Relaxed structures: amorphous SiO2/HfO2 with an oxide layer of 75% Sr and 25% Na

Each slab has the added oxide between SiO2 below and HfO2 above. Learned potentials melted, quenched and relaxed it. DFT then relaxed only its middle, for up to 12 steps.

A slab (Hf24Na2O103Si24Sr6), relaxed in r2SCAN:
159
Lattice="10.5 0 0 0 10.5 0 0 0 29" pbc="T T F"
O 8.595 2.858 5.391
O 0.786 3.398 5.567
O 10.207 0.818 5.655
O 5.875 2.416 5.712
O 2.65 5.409 5.73
O 3.262 2.797 5.866
O 3.583 8.041 5.939
O 1.741 9.798 5.931
Si 10.053 2.413 5.993
O 4.184 0.282 6.151
Si 7.246 3.088 6.292
Si 2.167 3.931 6.271
O 9.866 8.601 6.349
Si 4.482 1.883 6.396
O 5.073 6.066 6.503
Si 3.532 6.531 6.543
O 7.477 7.368 6.541
Si 3.209 9.513 6.527
Si 0.245 10.005 6.465
O 7.181 4.684 6.575
Si 6.567 6.095 7.078
Si 8.673 8.107 7.373
O 10.048 2.59 7.603
O 7.49 2.323 7.701
O 2.063 4.099 7.905
O 4.572 2.184 7.986
O 2.935 6.519 8.064
O 3.147 9.309 8.129
O 0.291 10.341 8.056
O 8.343 9.506 8.168
Si 8.811 2.454 8.623
O 8.938 7.068 8.643
O 6.499 6.269 8.699
Si 2.335 5.307 8.976
Si 9.527 10.202 9.065
Si 3.824 2.541 9.433
O 9.005 1.136 9.512
O 2.713 1.298 9.477
Si 3.102 10.178 9.521
Si 7.55 7.134 9.597
O 8.72 3.679 9.702
O 3.456 4.182 9.737
O 6.74 8.533 9.697
O 1.219 5.785 9.948
O 4.682 10.217 9.922
O 9.97 9.302 10.308
O 2.118 9.412 10.571
Si 5.958 9.545 10.642
O 4.721 2.27 10.794
O 7.813 6.737 11.108
O 7.006 0.15 11.233
Si 8.878 3.794 11.332
Si 0.699 8.997 11.358
Si 0.905 5.813 11.575
O 10.176 4.699 11.705
Na 4.285 4.945 11.846
O 0.538 7.407 11.752
O 5.242 8.613 11.773
O 8.834 2.257 11.891
O 7.64 4.483 12.123
Si 7.671 1.191 12.339
Si 4.796 1.912 12.39
O 2.134 5.356 12.444
Si 7.566 6.05 12.575
O 0.462 9.865 12.666
O 6.357 2.083 12.809
O 4.526 0.32 12.96
O 6.014 6.243 13.119
Si 4.542 9.151 13.114
O 3.775 2.753 13.258
O 3.056 8.799 13.541
O 8.185 0.422 13.627
O 8.613 6.593 13.632
Sr 2.003 0.708 13.897
O 5.539 8.598 14.311
Sr 9.351 8.838 14.283
Sr 2.532 4.455 14.643
Si 5.572 6.921 14.582
O 4.043 6.522 14.919
Sr 6.101 0.745 15.142
O 1.102 6.447 15.31
Hf 2.401 7.867 15.342
O 1.236 2.452 15.466
O 1.39 9.624 15.627
Sr 9.189 1.465 15.707
O 6.644 6.418 15.661
Sr 9.241 5.712 15.886
O 7.206 2.752 16
O 7.779 9.642 16.032
O 2.876 8.118 17.248
O 10.4 4.064 17.325
O 5.41 0.519 17.427
Hf 1.335 2.55 17.457
O 0.198 8.118 17.549
O 0.064 0.815 17.57
O 5.372 4.461 17.572
O 5.486 8.003 17.611
Hf 6.469 6.22 17.703
O 7.844 1.026 17.837
O 2.684 1.051 17.834
Na 1.454 6.058 17.792
Hf 6.966 9.543 17.82
Hf 1.496 9.693 17.806
Hf 6.835 2.887 17.911
O 2.706 3.898 17.899
O 7.922 4.758 17.986
O 8.044 7.445 17.98
Hf 4.279 0.69 19.059
Hf 4.106 4.546 19.137
Hf 4.083 7.922 19.095
Hf 9.586 7.983 19.142
Hf 9.32 0.904 19.203
Hf 9.552 4.247 19.151
O 3.059 6.226 19.27
O 2.96 9.573 19.321
O 8.312 9.609 19.345
O 0.349 2.621 19.543
O 5.228 2.583 19.458
O 8.237 2.729 19.475
O 10.386 6.095 19.568
O 5.589 6.158 19.584
O 5.527 9.625 19.635
O 0.315 9.698 19.613
O 4.336 0.881 21.271
O 9.587 0.887 21.265
O 4.332 4.385 21.268
O 9.581 4.387 21.266
O 4.335 7.885 21.271
O 9.584 7.879 21.268
O 1.612 0.88 21.467
O 6.864 0.881 21.457
O 1.61 4.382 21.471
O 6.86 4.381 21.459
O 1.612 7.875 21.469
O 6.861 7.882 21.459
Hf 5.746 2.631 21.749
Hf 5.745 6.131 21.748
Hf 0.497 2.631 21.752
Hf 0.495 6.128 21.758
Hf 0.499 9.629 21.752
Hf 5.745 9.632 21.753
Hf 8.333 0.881 22.848
Hf 8.33 4.381 22.849
Hf 3.083 0.879 22.856
Hf 3.084 4.379 22.857
Hf 3.083 7.878 22.858
Hf 8.331 7.88 22.85
O 4.376 2.63 23.222
O 9.624 2.633 23.221
O 4.379 6.131 23.225
O 9.625 6.13 23.23
O 4.377 9.633 23.228
O 9.625 9.634 23.218
O 1.935 2.63 23.283
O 7.183 2.631 23.275
O 1.936 6.128 23.289
O 7.184 6.132 23.274
O 1.934 9.627 23.281
O 7.184 9.632 23.276

A slab (Hf24Na2O103Si24Sr6), relaxed in r2SCAN:
159
Lattice="10.5 0 0 0 10.5 0 0 0 29" pbc="T T F"
O 2.804 2.815 5.319
O 8.186 3.61 5.301
O 4.209 0.537 5.53
O 5.684 2.677 5.467
O 0.268 4.088 5.64
O 9.304 6.249 5.557
O 7.726 0.898 5.684
O 0.856 7.983 5.742
Si 4.201 2.12 5.892
Si 7.235 2.443 5.975
Si 9.264 4.665 5.974
O 3.549 8.567 6.05
O 8.827 8.846 5.983
O 6.186 9.282 5.963
Si 1.425 3.113 6.211
Si 9.853 7.605 6.293
Si 4.667 9.713 6.351
Si 7.643 9.903 6.376
O 0.707 1.694 6.605
Si 2.077 8.446 6.725
O 1.689 9.894 7.33
O 4.124 2.274 7.498
O 8.797 4.752 7.528
O 7.365 2.613 7.597
O 1.978 3.761 7.596
Si 0.971 0.713 7.888
O 10.065 7.369 7.92
O 4.688 10.034 7.939
O 2.145 7.383 7.958
O 7.71 10.076 7.987
Si 2.926 2.761 8.465
Si 7.881 3.848 8.515
O 10.11 0.345 8.65
O 6.599 4.866 8.821
O 5.231 7.327 8.804
O 1.993 1.491 8.895
Si 0.854 7.152 8.923
Si 4.893 8.913 9.16
Si 6.006 6.131 9.648
Si 7.475 10.249 9.588
O 3.393 3.572 9.756
O 0.815 5.835 9.833
O 8.596 3.396 9.855
O 0.556 8.421 9.9
O 6.754 1.165 9.962
O 3.508 9.015 10.018
O 6.219 9.283 10.033
Si 10.455 9.928 10.054
O 7.194 6.778 10.534
O 8.846 9.903 10.472
O 4.859 5.541 10.677
O 4.068 0.888 10.824
O 1.297 0.01 10.881
Si 4.287 4.041 11
Si 5.604 1.384 11.113
Si 2.957 10.175 11.14
O 5.509 3.008 11.229
Si 0.293 5.618 11.385
Si 8.761 3.546 11.467
O 10.295 4.095 11.633
Na 3.19 7.416 11.639
O 9.557 6.621 11.723
Si 7.948 6.386 11.935
O 7.793 4.734 12.047
O 8.476 2.162 12.194
O 1.582 5.959 12.272
O 3.476 4.125 12.389
O 6.217 0.73 12.48
O 3.264 9.534 12.547
O 7.275 7.037 13.221
Si 2.689 5.276 13.315
Si 7.475 1.474 13.369
O 3.759 6.444 13.619
Sr 5.508 8.915 13.675
Sr 5.923 4.858 14.065
O 8.283 0.446 14.246
O 6.822 2.661 14.201
O 1.991 4.635 14.573
Na 10.224 10.31 15.2
Sr 8.159 7.248 15.837
O 5.858 8.53 15.924
Sr 8.613 2.735 15.967
O 7.436 4.92 15.984
Sr 2.758 2.902 16.087
O 4.652 4.884 16.063
Sr 2.817 6.474 16.143
O 10.408 8.298 16.175
O 0.548 1.643 16.406
Hf 6.077 4.811 17.437
O 7.033 2.896 17.796
O 1.976 4.292 17.782
O 6.729 6.803 17.822
Hf 5.587 8.602 17.869
O 4.432 3.114 18.028
O 4.104 7.188 17.978
O 9.37 10.282 18.002
O 4.242 10.417 18.047
O 6.764 10.412 17.987
O 9.38 6.62 18.1
Hf 0.004 8.468 18.092
O 9.777 3.33 18.223
Hf 0.234 1.31 18.308
O 1.436 7.002 18.431
Hf 5.626 1.506 18.54
O 1.365 9.913 18.616
Hf 0.347 5.151 18.691
O 1.903 1.806 19.297
O 6.995 4.894 19.45
Hf 3.035 3.512 19.524
Hf 8.197 3.247 19.61
Hf 3.081 6.738 19.643
Hf 7.935 6.731 19.569
O 6.854 8.511 19.648
Hf 8.061 10.228 19.602
Hf 3.005 10.451 19.611
O 6.978 1.552 19.999
O 4.256 5.13 20.033
O 9.419 8.521 20.004
O 9.499 1.479 20.052
O 4.262 1.584 20.122
O 1.686 5.044 20.136
O 3.849 8.612 20.118
O 9.412 5.043 20.158
O 3.01 3.311 21.744
O 8.261 3.319 21.747
O 3.015 6.817 21.743
O 8.264 6.816 21.749
O 3.014 10.322 21.748
O 8.265 10.316 21.748
O 0.289 3.317 21.944
O 5.539 3.314 21.941
O 0.291 6.815 21.938
O 5.541 6.817 21.945
O 0.291 10.316 21.946
O 5.543 10.317 21.939
Hf 4.424 1.565 22.232
Hf 9.677 1.565 22.232
Hf 4.428 5.065 22.227
Hf 9.675 5.066 22.232
Hf 4.429 8.567 22.229
Hf 9.677 8.565 22.232
Hf 1.762 3.314 23.331
Hf 7.01 3.315 23.332
Hf 1.763 6.814 23.327
Hf 7.014 6.815 23.335
Hf 1.763 10.316 23.333
Hf 7.012 10.316 23.331
O 3.056 1.567 23.707
O 8.304 1.568 23.703
O 3.057 5.065 23.697
O 8.306 5.067 23.707
O 3.057 8.567 23.699
O 8.307 8.566 23.705
O 0.614 1.566 23.759
O 5.863 1.565 23.758
O 0.616 5.068 23.757
O 5.865 5.065 23.756
O 0.616 8.563 23.758
O 5.866 8.569 23.759

A slab (Hf24Na2O103Si24Sr6), relaxed in r2SCAN:
159
Lattice="10.5 0 0 0 10.5 0 0 0 29" pbc="T T F"
O 7.322 1.73 5.345
O 6.641 9.567 5.425
O 9.236 10.458 5.454
O 7.495 7.1 5.611
O 0.609 8.67 5.57
O 7.77 4.581 5.663
O 1.306 0.767 5.814
Si 7.697 0.242 5.897
O 10.034 6.24 5.876
O 4.83 7.526 6.013
O 2.22 6.694 6.071
Si 0.179 10.134 6.108
Si 6.352 8.117 6.157
O 3.028 2.708 6.284
Si 7.357 3.101 6.252
Si 8.454 5.959 6.253
O 4.219 4.967 6.373
Si 0.727 7.261 6.371
Si 3.73 6.478 6.637
O 5.844 3.1 6.869
Si 1.938 1.7 6.986
Si 4.263 3.494 7.04
O 8.655 2.882 7.18
O 7.672 0.173 7.531
O 6.643 8.289 7.74
O 0.143 10.117 7.739
O 0.671 2.4 7.787
O 8.443 6.073 7.886
O 0.541 7.594 7.971
O 2.887 0.908 8.072
O 3.634 6.554 8.235
Si 9.725 2.888 8.368
Si 7.491 9.409 8.54
O 3.903 3.24 8.632
Si 0.024 8.908 8.819
O 10.012 4.357 9.002
O 8.906 8.773 9.041
Si 8.643 5.215 9.218
Si 3.534 1.782 9.29
O 9.121 1.999 9.605
O 7.491 4.063 9.561
O 4.88 1.05 9.754
Si 3.605 6.791 9.85
O 6.8 9.84 9.916
O 3.228 8.374 10.188
O 0.74 9.21 10.201
O 2.553 2.046 10.524
Si 8.048 2.831 10.517
O 2.321 5.932 10.5
O 8.778 6.07 10.588
O 4.95 6.382 10.597
Si 5.978 0.478 10.781
O 6.961 1.796 11.098
Si 2.052 8.962 11.147
Na 4.215 4.318 11.6
O 8.863 3.606 11.716
Sr 6.477 7.856 11.708
O 2.439 10.312 11.911
Si 9.188 5.214 11.961
Si 1.755 6.172 12.027
O 5.521 10.149 12.036
Si 2.472 1.474 12.091
O 1.631 7.808 12.23
O 0.248 5.51 12.262
O 1.18 2.029 12.825
O 3.807 2.003 12.841
Na 9.658 1.222 12.917
O 2.758 5.567 13.098
O 8.138 5.676 13.066
O 8.727 8.015 13.754
O 7.765 0.15 13.852
O 6.252 7.173 14.066
Sr 5.419 0.707 14.187
Si 7.774 6.732 14.315
Sr 2.433 3.515 14.429
Si 8.606 9.492 14.559
O 10.156 10.056 14.666
O 4.839 4.406 15.025
Sr 4.118 6.647 15.109
O 8.328 6.011 15.637
Sr 0.305 6.966 15.774
O 2.011 1.642 15.935
O 8.03 8.958 15.944
O 2.159 5.348 16.125
Hf 0.849 0.08 16.18
O 4.864 2.034 16.237
O 2.002 9.032 16.166
Si 5.243 3.615 16.326
O 6.689 3.924 17.001
Sr 8.098 1.935 17.514
O 9.726 10.395 17.5
O 4.214 3.91 17.643
O 9.421 4.021 17.625
Hf 3.137 1.846 17.678
Hf 8.007 5.533 17.747
O 3.987 7.134 17.736
O 6.725 7.192 17.668
O 6.825 0.017 17.753
O 9.342 7.174 17.774
O 4.082 10.461 17.785
O 1.488 7.157 17.898
Hf 7.899 8.85 17.956
Hf 2.597 5.38 18.08
O 1.654 0.428 18.194
Hf 2.736 8.843 18.199
O 1.749 3.315 18.315
Hf 5.5 0.144 19.252
Hf 0.009 3.788 19.278
O 6.561 5.304 19.296
Hf 5.388 7.117 19.262
Hf 0.043 0.021 19.374
O 6.509 2.03 19.373
Hf 5.413 3.663 19.413
Hf 0.086 7.144 19.37
O 3.952 1.948 19.645
O 1.205 5.426 19.591
O 6.499 8.838 19.567
O 1.262 8.886 19.633
O 9.66 1.896 19.652
O 9.196 8.968 19.724
O 3.996 5.4 19.777
O 9.177 5.462 19.751
O 4 8.826 19.795
O 5.136 0.161 21.432
O 10.387 0.161 21.442
O 5.134 3.664 21.432
O 10.385 3.659 21.439
O 5.135 7.16 21.43
O 10.387 7.165 21.438
O 2.608 0.164 21.625
O 7.861 0.162 21.632
O 2.604 3.662 21.624
O 7.859 3.663 21.632
O 2.609 7.162 21.632
O 7.857 7.165 21.627
Hf 3.724 1.914 21.911
Hf 8.976 1.913 21.924
Hf 3.722 5.411 21.914
Hf 8.972 5.415 21.917
Hf 3.725 8.914 21.912
Hf 8.977 8.912 21.923
Hf 1.143 0.161 23.023
Hf 6.388 0.16 23.018
Hf 1.138 3.66 23.022
Hf 6.385 3.662 23.018
Hf 1.138 7.162 23.022
Hf 6.385 7.161 23.017
O 2.288 1.912 23.441
O 5.092 1.915 23.385
O 7.533 1.912 23.445
O 10.344 1.913 23.4
O 2.283 5.408 23.442
O 5.088 5.413 23.389
O 7.531 5.415 23.441
O 10.341 5.416 23.39
O 2.289 8.915 23.441
O 5.093 8.913 23.386
O 7.534 8.91 23.445
O 10.346 8.911 23.397

A slab (Hf24Na2O103Si24Sr6), relaxed in r2SCAN:
159
Lattice="10.5 0 0 0 10.5 0 0 0 29" pbc="T T F"
O 2.17 0.05 5.412
O 4.675 0.869 5.437
O 9.89 1.242 5.371
O 7.197 1.579 5.614
O 4.207 8.718 5.774
O 5.341 3.475 5.892
Si 3.661 10.243 6.042
Si 0.76 0.581 6.065
Si 5.706 1.906 6.157
O 4.379 6.017 6.151
O 2.787 3.875 6.254
Si 8.631 1.666 6.364
Si 4.265 4.461 6.606
Si 4.683 7.5 6.764
O 0.191 9.733 6.771
O 0.354 4.46 6.922
O 1.183 1.843 6.99
O 8.65 3.185 6.954
O 6.298 7.531 7.026
Si 1.56 3.396 7.201
O 8.454 5.859 7.329
O 8.646 0.603 7.607
Si 9.352 4.511 7.557
O 3.704 10.429 7.667
O 5.608 1.663 7.774
Si 7.62 7.162 7.913
O 8.622 8.437 7.91
Si 9.533 9.768 7.914
O 3.813 7.754 8.12
O 4.452 4.374 8.23
Si 4.726 0.668 8.697
O 2.054 3.38 8.746
O 9.582 4.357 9.153
Si 3.262 4.278 9.32
O 2.576 5.734 9.312
O 10.33 9.967 9.292
O 7.111 7.235 9.405
O 5.789 10.293 9.486
Si 3.431 7.079 9.556
O 3.61 1.154 9.835
Sr 7.944 2.451 10.371
O 4.808 6.6 10.384
O 2.298 7.825 10.5
Si 9.327 5.101 10.648
O 10.21 6.476 10.607
O 3.927 3.99 10.725
Si 6.488 6.591 10.713
O 7.614 5.316 10.819
Si 10.434 10.3 10.886
O 1.324 0.668 11.184
O 9.104 0.566 11.327
Si 2.966 0.799 11.279
Si 0.867 7.435 11.318
O 5.883 2.207 11.521
O 9.661 3.913 11.626
O 0.129 8.847 11.605
Sr 6.649 10.048 11.654
Si 4.606 3.078 11.945
O 6.517 7.474 12.026
O 3.622 10.063 12.142
O 3.239 2.126 12.201
O 1.313 6.667 12.649
Sr 3.85 6.298 12.985
Sr 0.86 2.803 13.065
O 4.831 4.116 13.133
Si 4.083 10.008 13.76
O 5.664 10.186 13.826
Sr 7.666 7.162 14.065
O 9.774 6.034 14.312
O 3.662 8.499 14.336
Si 0.843 6.566 14.389
O 3.285 0.648 14.549
O 0.329 0.89 14.617
O 2.129 5.478 14.552
O 0.868 8.168 14.633
O 8.427 9.246 14.708
O 9.958 3.466 14.845
Na 5.778 3.33 14.968
O 5.361 6.9 15.263
Hf 10.208 9.632 15.308
O 2.224 2.821 15.502
O 7.279 5.318 15.808
Si 4.228 8.034 15.848
Si 3.154 1.516 15.929
Sr 6.729 0.044 16.055
Hf 9.386 4.976 16.135
Hf 10.47 2.145 16.177
O 0.694 6.171 16.315
O 4.64 1.937 16.465
Hf 2.343 4.801 16.535
Si 5.875 5.836 16.463
O 4.776 4.637 16.639
O 4.77 9.285 16.623
O 9.261 0.561 16.745
O 3.316 6.998 16.754
O 2.311 0.603 16.988
O 8.741 3.213 16.995
O 10.498 8.971 17.226
O 0.61 3.819 17.254
O 9.041 6.479 17.595
O 5.918 6.758 17.801
O 2.867 3.335 17.999
Hf 0.514 7.246 18.165
O 7.55 9.125 18.186
O 6.579 2.158 18.427
Hf 4.813 3.097 18.355
O 1.927 5.687 18.542
Hf 9.207 10.03 18.555
O 2.029 8.432 18.834
Hf 8.203 3.188 18.925
Hf 3.711 6.813 18.863
Hf 7.686 6.886 18.94
Hf 2.639 10.478 18.92
Na 5.859 10.238 19.022
O 7.292 4.956 19.058
Hf 1.29 3.434 19.239
O 4.197 1.282 19.337
O 1.348 1.413 19.312
O 9.27 1.419 19.392
O 4.46 4.931 19.416
O 9.996 4.497 19.465
O 9.626 8.167 19.463
O 4.519 8.476 19.503
O 8.285 10.142 21.049
O 3.044 3.138 21.055
O 8.295 3.132 21.05
O 3.037 6.647 21.058
O 8.289 6.642 21.051
O 3.035 10.145 21.055
O 0.322 3.139 21.243
O 5.572 3.14 21.243
O 0.315 6.641 21.25
O 0.313 10.143 21.25
O 5.564 6.643 21.252
O 5.563 10.141 21.251
Hf 4.45 1.392 21.538
Hf 9.7 1.391 21.535
Hf 4.455 4.889 21.539
Hf 9.706 4.887 21.534
Hf 4.448 8.393 21.544
Hf 9.7 8.392 21.536
Hf 1.788 3.139 22.637
Hf 7.039 3.137 22.634
Hf 1.786 6.642 22.64
Hf 7.038 6.64 22.636
Hf 1.784 10.143 22.64
Hf 7.036 10.14 22.636
O 3.079 1.392 23.012
O 8.329 1.387 23.009
O 3.082 4.891 23.008
O 8.333 4.886 23.002
O 3.077 8.397 23.016
O 8.329 8.392 23.006
O 0.636 1.395 23.064
O 5.888 1.393 23.064
O 0.642 4.889 23.063
O 5.894 4.888 23.064
O 0.636 8.392 23.063
O 5.889 8.391 23.066

A slab (Hf24Na2O103Si24Sr6), relaxed in r2SCAN:
159
Lattice="10.5 0 0 0 10.5 0 0 0 29" pbc="T T F"
O 2.688 8.373 5.278
O 5.634 8.903 5.318
O 8.114 7.74 5.375
O 8.917 5.226 5.61
O 0.233 7.231 5.599
O 9.83 2.774 5.822
O 2.514 5.866 5.948
O 7.098 3.295 6.027
Si 9.237 6.753 6.038
Si 4.132 8.754 5.98
O 1.936 1.716 6.098
Si 1.753 7.309 6.125
Si 7.04 8.724 6.122
O 4.581 2.198 6.288
Si 8.638 3.799 6.323
O 4.945 4.82 6.268
O 7.721 10.191 6.341
Si 0.407 1.832 6.65
O 3.812 10.216 6.588
O 10.269 0.332 6.694
Si 5.612 3.394 6.692
Si 3.354 1.25 6.799
Si 3.883 5.871 6.843
O 4.424 7.41 6.868
Si 8.854 0.055 7.454
O 6.888 8.104 7.644
O 9.16 6.843 7.661
O 1.863 7.658 7.745
O 8.757 3.938 7.95
O 0.353 2.418 8.188
O 8.46 1.379 8.304
O 5.71 3.415 8.296
O 3.043 1.366 8.368
O 3.432 5.638 8.398
Si 8.254 7.881 8.515
O 9.001 9.326 8.498
Si 9.342 2.672 8.781
Si 2.546 6.866 9.023
Si 3.046 1.852 9.888
Si 5.373 3.693 9.874
O 1.537 6.018 9.928
O 3.794 3.311 10.046
Sr 9.945 5.38 9.977
O 8.149 7.239 9.977
O 3.127 8.086 9.955
O 9.587 2.907 10.346
O 5.623 5.221 10.409
O 1.588 2.198 10.486
O 3.835 0.713 10.643
O 6.242 2.66 10.724
Si 0.232 2.072 11.388
O 10.358 0.497 11.519
O 7.901 0.9 11.466
Si 8.242 7.461 11.631
Si 3.107 8.15 11.605
Si 5.46 5.949 11.915
O 4.3 7.089 11.945
O 8.484 8.985 11.938
Si 6.682 1.793 12.046
O 9.606 6.64 12.017
Sr 2.644 4.109 12.192
O 6.916 6.735 12.204
O 1.651 7.726 12.197
Si 8.974 0.023 12.292
Si 3.954 0.589 12.296
O 3.45 9.52 12.391
O 5.586 0.627 12.498
O 0.364 2.946 12.676
O 3.237 1.85 12.938
O 4.964 4.869 12.954
Si 0.487 6.899 13.032
O 7.06 2.609 13.322
O 1.115 5.486 13.407
O 9.03 0.176 13.864
O 10.447 7.703 14.288
Sr 6.663 0.024 14.878
Sr 5.688 3.587 14.888
O 4.311 0.081 15.047
Na 2.412 6.907 15.032
Sr 0.619 3.44 15.103
Na 8.439 6.773 15.117
Sr 10.234 9.634 15.65
O 7.252 5.032 15.924
Si 3.135 10.441 16.046
O 7.893 8.715 16.076
O 2.357 8.971 16.069
O 1.954 1.093 16.178
O 1.934 5.103 16.172
O 6.696 1.945 16.305
O 0.784 3.158 17.743
O 3.613 10.426 17.715
O 8.94 0.095 17.75
Hf 7.493 5.188 17.777
O 8.869 6.692 17.779
O 3.362 3.27 17.947
O 3.562 6.752 17.884
O 6.307 6.939 17.866
O 6.334 10.187 17.9
Hf 7.425 1.501 17.98
O 8.477 3.329 17.971
Hf 2.15 5.04 18.048
Hf 7.525 8.537 17.955
Hf 2.409 8.477 18.073
Hf 2.044 1.596 18.242
O 1.017 7.15 18.318
O 1.096 10.021 18.429
O 5.882 4.786 19.041
O 5.889 1.72 19.337
Hf 9.947 3.315 19.376
Hf 4.93 6.751 19.362
Hf 4.931 10.281 19.396
Hf 4.623 3.3 19.498
O 0.653 4.975 19.506
Hf 9.943 6.637 19.453
Hf 9.952 10.486 19.474
O 0.652 1.648 19.723
O 5.954 8.543 19.731
O 8.965 8.583 19.729
O 3.421 8.654 19.824
O 3.389 1.49 19.89
O 8.634 1.558 19.924
O 3.469 5.086 19.919
O 8.64 5.088 19.905
O 4.585 3.326 21.551
O 9.836 3.318 21.553
O 4.591 6.818 21.551
O 9.839 6.821 21.551
O 4.589 10.316 21.554
O 9.839 10.318 21.553
O 2.06 3.319 21.748
O 7.31 3.32 21.747
O 2.066 6.821 21.743
O 2.063 10.32 21.749
O 7.313 10.319 21.745
O 7.315 6.821 21.75
Hf 3.176 1.57 22.038
Hf 8.427 1.57 22.037
Hf 3.178 5.071 22.035
Hf 8.427 5.07 22.037
Hf 3.182 8.571 22.037
Hf 8.431 8.57 22.038
Hf 0.59 3.318 23.137
Hf 5.839 3.32 23.135
Hf 0.597 6.819 23.133
Hf 5.844 6.819 23.137
Hf 0.594 10.317 23.137
Hf 5.847 10.318 23.135
O 4.55 1.575 23.506
O 9.799 1.57 23.51
O 4.547 5.073 23.512
O 9.8 5.073 23.508
O 4.555 8.569 23.511
O 9.805 8.571 23.511
O 1.739 1.568 23.564
O 6.99 1.568 23.56
O 1.74 5.07 23.558
O 6.989 5.068 23.561
O 1.746 8.568 23.56
O 6.996 8.571 23.562

A slab (Hf24Na2O103Si24Sr6), relaxed in r2SCAN:
159
Lattice="10.5 0 0 0 10.5 0 0 0 29" pbc="T T F"
O 8.064 9.692 5.2
O 6.904 7.275 5.441
O 8.141 2.042 5.641
O 1.685 6.778 5.711
O 9.667 7.594 5.716
O 1.143 9.414 5.705
O 4.306 6.373 5.838
Si 8.178 8.204 5.905
O 1.596 1.596 6.019
O 2.412 4.269 6.079
Si 8.206 0.493 6.195
Si 0.683 7.931 6.239
O 10.346 3.455 6.394
Si 2.838 5.842 6.365
Si 5.647 7.048 6.494
Si 0.858 0.258 6.587
O 9.749 0.4 6.709
Si 1.409 3.101 6.652
Si 8.802 3.103 6.718
O 8.108 4.556 6.893
O 5.395 8.51 7.223
O 6.993 0.261 7.29
O 7.948 8.412 7.526
O 6.148 6.028 7.642
O 0.767 7.976 7.869
O 2.857 6.079 7.959
Si 6.639 9.309 7.958
O 8.52 2.298 8.114
O 1.36 10.481 8.11
O 1.627 2.932 8.239
Si 7.375 5.182 8.21
Si 0.899 9.18 8.96
O 6.852 3.969 9.144
O 8.63 5.869 9.081
Si 7.446 2.494 9.46
Si 2.387 5.967 9.524
O 6.321 9.449 9.512
O 6.077 1.555 9.589
Si 1.42 3.296 9.778
O 10.416 3.967 9.81
O 0.805 6.338 9.813
O 2.26 8.839 9.806
Na 9.952 1.396 9.911
O 10.28 9.553 10.047
O 2.558 4.433 10.067
Si 9.896 5.486 10.059
Si 5.768 0.191 10.446
O 3.48 6.708 10.444
O 4.107 0.117 10.507
O 1.524 2.032 10.674
O 8.192 2.322 10.823
Si 3.005 9.584 11.019
Na 4.351 3.593 11.353
O 9.414 5.634 11.595
Si 0.103 9.748 11.67
O 6.332 0.005 11.907
Si 3.995 6.931 11.967
O 1.746 10.068 11.958
O 9.881 0.518 12.204
O 5.482 6.58 12.222
O 3.719 8.626 12.2
O 10.325 8.316 12.324
Sr 1.265 1.98 13.008
Sr 7.863 1.347 13.129
Si 9.833 5.296 13.129
O 2.927 6.401 13.061
O 0.876 4.836 13.208
O 3.126 3.635 13.252
Sr 6.599 8.381 13.333
O 8.912 4.101 13.732
Si 2.446 4.988 13.789
Si 10.066 8.157 13.952
O 9.566 6.606 14.059
Hf 2.739 9.233 14.24
O 8.86 9.168 14.268
O 2.709 0.573 14.512
O 0.977 8.479 14.661
O 10.496 2.409 14.981
O 6.479 10.227 15.134
Si 9.229 3.322 15.201
O 7.794 2.488 15.389
O 2.612 5.113 15.366
O 6.927 7.417 15.471
O 4.031 8.861 15.637
Sr 2.689 2.707 15.879
O 5.129 1.979 16.045
O 6.343 4.517 16.034
Hf 8.011 9.358 16.174
Si 6.462 2.928 16.326
O 9.359 4.463 16.349
Hf 7.802 6.037 16.527
Hf 5.016 10.427 16.598
O 9.164 7.709 16.727
O 9.219 0.191 16.938
Sr 4.332 6.358 16.854
O 6.524 9.668 17.708
O 1.127 2.593 17.763
O 6.776 2.573 17.856
O 1.09 6.154 18.013
O 6.524 6.385 17.952
O 3.619 0.16 18.15
O 0.808 9.485 18.115
Hf 0.099 4.3 18.292
Hf 10.333 0.985 18.433
Hf 10.296 7.699 18.414
O 9.055 5.749 18.589
O 3.55 4.828 18.703
O 3.35 7.79 18.901
O 9.365 2.876 18.96
Hf 2.366 9.501 19.397
Sr 3.127 2.54 19.52
O 8.677 8.142 19.492
O 8.724 0.578 19.599
Hf 2.436 6.12 19.611
Hf 7.527 2.462 19.66
Hf 7.422 6.268 19.689
Hf 7.267 9.633 19.677
O 1.245 0.751 19.993
O 6.721 4.351 20.124
O 1.06 4.48 20.066
O 1.054 7.846 20.131
O 6.229 0.895 20.152
O 6.256 7.904 20.204
O 2.328 2.622 21.774
O 7.583 2.619 21.782
O 2.332 6.118 21.774
O 7.583 6.112 21.779
O 2.328 9.615 21.773
O 7.577 9.621 21.781
O 5.053 2.618 21.967
O 10.304 2.622 21.978
O 5.056 6.118 21.976
O 10.304 6.122 21.971
O 5.052 9.621 21.976
O 10.297 9.618 21.965
Hf 0.913 0.868 22.254
Hf 6.168 0.87 22.265
Hf 0.919 4.372 22.259
Hf 6.17 4.367 22.262
Hf 0.917 7.872 22.256
Hf 6.166 7.87 22.262
Hf 3.58 2.618 23.358
Hf 8.831 2.619 23.369
Hf 3.58 6.117 23.362
Hf 8.833 6.119 23.364
Hf 3.577 9.618 23.36
Hf 8.831 9.618 23.363
O 2.281 0.868 23.727
O 7.534 0.873 23.741
O 2.282 4.373 23.736
O 7.534 4.368 23.74
O 2.284 7.87 23.731
O 7.537 7.868 23.732
O 4.722 0.873 23.786
O 9.976 0.864 23.782
O 4.724 4.364 23.781
O 9.978 4.373 23.787
O 4.726 7.868 23.786
O 9.979 7.871 23.784
